Relaxed structures: Ca2Ir5B4

In Ca2Ir5B4, one Ir atom in 15 (site 3 of 3) was replaced by Ni, Cu or Au. All runs used one cell of 33 atoms, in which the atoms and the lattice relaxed.

Ca2Ir5B4 (Fmmm), relaxed in HSE06:
{"group": "Fmmm", "cell": {"a": 5.49, "b": 9.802, "c": 11.225}, "sites": [["B", "16m", 0, 0.1591, 0.1314], ["Ca", "8i", 0, 0, 0.3596], ["Ir", "4a", 0, 0, 0], ["Ir", "8e", 0.25, 0.25, 0], ["Ir", "8f", 0.25, 0.25, 0.25]]}

Ni substituting for Ir (site 3 of 3) in Ca2Ir5B4 (Fmmm), 1 in 15, relaxed in r2SCAN:
{"group": "F222", "cell": {"a": 9.847, "b": 11.21, "c": 16.379}, "sites": [["B", "16k", 0.1571, 0.1325, 0.8337], ["B", "16k", 0.1577, 0.1323, 0.499], ["B", "16k", 0.1592, 0.1311, 0.1665], ["Ca", "8f", 0, 0.14, 0], ["Ca", "16k", 0.0016, 0.1411, 0.3331], ["Ir", "4b", 0, 0, 0.5], ["Ir", "4d", 0.25, 0.25, 0.75], ["Ir", "8g", 0, 0, 0.1682], ["Ir", "8h", 0.25, 0.25, 0.0872], ["Ir", "8h", 0.25, 0.25, 0.5822], ["Ir", "8i", 0.25, 0.0053, 0.25], ["Ir", "16k", 0.2496, 0, 0.4163], ["Ni", "4c", 0.25, 0.25, 0.25]]}

Ni substituting for Ir (site 3 of 3) in Ca2Ir5B4 (Fmmm), 1 in 15, relaxed in PBEsol:
{"group": "F222", "cell": {"a": 9.793, "b": 11.165, "c": 16.305}, "sites": [["B", "16k", 0.1559, 0.133, 0.8338], ["B", "16k", 0.1567, 0.1328, 0.4989], ["B", "16k", 0.1584, 0.1317, 0.167], ["Ca", "8f", 0, 0.1397, 0], ["Ca", "16k", 0.0018, 0.1408, 0.333], ["Ir", "4b", 0, 0, 0.5], ["Ir", "4d", 0.25, 0.25, 0.75], ["Ir", "8g", 0, 0, 0.1682], ["Ir", "8h", 0.25, 0.25, 0.0871], ["Ir", "8h", 0.25, 0.25, 0.5822], ["Ir", "8i", 0.25, 0.0045, 0.25], ["Ir", "16k", 0.2497, 0, 0.5837], ["Ni", "4c", 0.25, 0.25, 0.25]]}

Ni substituting for Ir (site 3 of 3) in Ca2Ir5B4 (Fmmm), 1 in 15, relaxed in HSE06:
{"group": "F222", "cell": {"a": 9.826, "b": 11.175, "c": 16.372}, "sites": [["B", "16k", 0.1585, 0.1316, 0.8335], ["B", "16k", 0.1586, 0.1318, 0.4992], ["B", "16k", 0.1604, 0.1296, 0.1655], ["Ca", "8f", 0, 0.14, 0], ["Ca", "16k", 0.0017, 0.1412, 0.3331], ["Ir", "4b", 0, 0, 0.5], ["Ir", "4d", 0.25, 0.25, 0.75], ["Ir", "8g", 0, 0, 0.1681], ["Ir", "8h", 0.25, 0.25, 0.087], ["Ir", "8h", 0.25, 0.25, 0.5823], ["Ir", "8i", 0.25, 0.0058, 0.25], ["Ir", "16k", 0.2492, 0, 0.4164], ["Ni", "4c", 0.25, 0.25, 0.25]]}

Cu substituting for Ir (site 3 of 3) in Ca2Ir5B4 (Fmmm), 1 in 15, relaxed in r2SCAN:
{"group": "F222", "cell": {"a": 9.88, "b": 11.224, "c": 16.398}, "sites": [["B", "16k", 0.1569, 0.1326, 0.499], ["B", "16k", 0.1576, 0.132, 0.8337], ["B", "16k", 0.1578, 0.1281, 0.1628], ["Ca", "8f", 0, 0.1396, 0], ["Ca", "16k", 0.0002, 0.1405, 0.6657], ["Cu", "4c", 0.25, 0.25, 0.25], ["Ir", "4b", 0, 0, 0.5], ["Ir", "4d", 0.25, 0.25, 0.75], ["Ir", "8g", 0, 0, 0.1684], ["Ir", "8h", 0.25, 0.25, 0.0871], ["Ir", "8h", 0.25, 0.25, 0.5822], ["Ir", "8i", 0.25, 0.0062, 0.25], ["Ir", "16k", 0.2484, 0.0002, 0.5836]]}

Cu substituting for Ir (site 3 of 3) in Ca2Ir5B4 (Fmmm), 1 in 15, relaxed in PBEsol:
{"group": "F222", "cell": {"a": 9.826, "b": 11.181, "c": 16.319}, "sites": [["B", "16k", 0.1558, 0.133, 0.499], ["B", "16k", 0.1564, 0.1326, 0.8338], ["B", "16k", 0.1572, 0.1288, 0.1633], ["Ca", "8f", 0, 0.1393, 0], ["Ca", "16k", 0.0001, 0.1403, 0.3341], ["Cu", "4c", 0.25, 0.25, 0.25], ["Ir", "4b", 0, 0, 0.5], ["Ir", "4d", 0.25, 0.25, 0.75], ["Ir", "8g", 0, 0, 0.1685], ["Ir", "8h", 0.25, 0.25, 0.0869], ["Ir", "8h", 0.25, 0.25, 0.5822], ["Ir", "8i", 0.25, 0.0053, 0.25], ["Ir", "16k", 0.2486, 0.0002, 0.5836]]}

Cu substituting for Ir (site 3 of 3) in Ca2Ir5B4 (Fmmm), 1 in 15, relaxed in HSE06:
{"group": "F222", "cell": {"a": 9.865, "b": 11.184, "c": 16.392}, "sites": [["B", "16k", 0.1578, 0.1319, 0.4992], ["B", "16k", 0.1581, 0.1268, 0.1616], ["B", "16k", 0.159, 0.1311, 0.8336], ["Ca", "8f", 0, 0.1397, 0], ["Ca", "16k", 0.0006, 0.1406, 0.6656], ["Cu", "4c", 0.25, 0.25, 0.25], ["Ir", "4b", 0, 0, 0.5], ["Ir", "4d", 0.25, 0.25, 0.75], ["Ir", "8g", 0, 0, 0.1681], ["Ir", "8h", 0.25, 0.25, 0.087], ["Ir", "8h", 0.25, 0.25, 0.5822], ["Ir", "8i", 0.25, 0.0064, 0.25], ["Ir", "16k", 0.2481, 0.0002, 0.5835]]}

Au substituting for Ir (site 3 of 3) in Ca2Ir5B4 (Fmmm), 1 in 15, relaxed in r2SCAN:
{"group": "F222", "cell": {"a": 9.88, "b": 11.291, "c": 16.506}, "sites": [["Au", "4c", 0.25, 0.25, 0.25], ["B", "16k", 0.1559, 0.1257, 0.1585], ["B", "16k", 0.156, 0.1328, 0.4997], ["B", "16k", 0.1594, 0.1312, 0.8333], ["Ca", "8f", 0, 0.1392, 0], ["Ca", "16k", 0.0026, 0.1395, 0.665], ["Ir", "4b", 0, 0, 0.5], ["Ir", "4d", 0.25, 0.25, 0.75], ["Ir", "8g", 0, 0, 0.1674], ["Ir", "8h", 0.25, 0.25, 0.084], ["Ir", "8h", 0.25, 0.25, 0.5826], ["Ir", "8i", 0.25, 0.0011, 0.25], ["Ir", "16k", 0.2477, 0.0006, 0.5831]]}

Au substituting for Ir (site 3 of 3) in Ca2Ir5B4 (Fmmm), 1 in 15, relaxed in PBEsol:
{"group": "F222", "cell": {"a": 9.826, "b": 11.246, "c": 16.429}, "sites": [["Au", "4c", 0.25, 0.25, 0.25], ["B", "16k", 0.155, 0.1332, 0.4997], ["B", "16k", 0.1554, 0.1263, 0.1589], ["B", "16k", 0.1583, 0.1317, 0.8334], ["Ca", "8f", 0, 0.1388, 0], ["Ca", "16k", 0.0026, 0.1392, 0.665], ["Ir", "4b", 0, 0, 0.5], ["Ir", "4d", 0.25, 0.25, 0.75], ["Ir", "8g", 0, 0, 0.1676], ["Ir", "8h", 0.25, 0.25, 0.0839], ["Ir", "8h", 0.25, 0.25, 0.5827], ["Ir", "8i", 0.25, 0.0009, 0.25], ["Ir", "16k", 0.2478, 0.0007, 0.5831]]}

Au substituting for Ir (site 3 of 3) in Ca2Ir5B4 (Fmmm), 1 in 15, relaxed in HSE06:
{"group": "F222", "cell": {"a": 9.865, "b": 11.244, "c": 16.489}, "sites": [["Au", "4c", 0.25, 0.25, 0.25], ["B", "16k", 0.1564, 0.125, 0.1583], ["B", "16k", 0.1571, 0.1321, 0.4998], ["B", "16k", 0.1605, 0.1305, 0.8333], ["Ca", "8f", 0, 0.1394, 0], ["Ca", "16k", 0.003, 0.1396, 0.6649], ["Ir", "4b", 0, 0, 0.5], ["Ir", "4d", 0.25, 0.25, 0.75], ["Ir", "8g", 0, 0, 0.1672], ["Ir", "8h", 0.25, 0.25, 0.0842], ["Ir", "8h", 0.25, 0.25, 0.5826], ["Ir", "8i", 0.25, 0.0015, 0.25], ["Ir", "16k", 0.2477, 0.0005, 0.583]]}
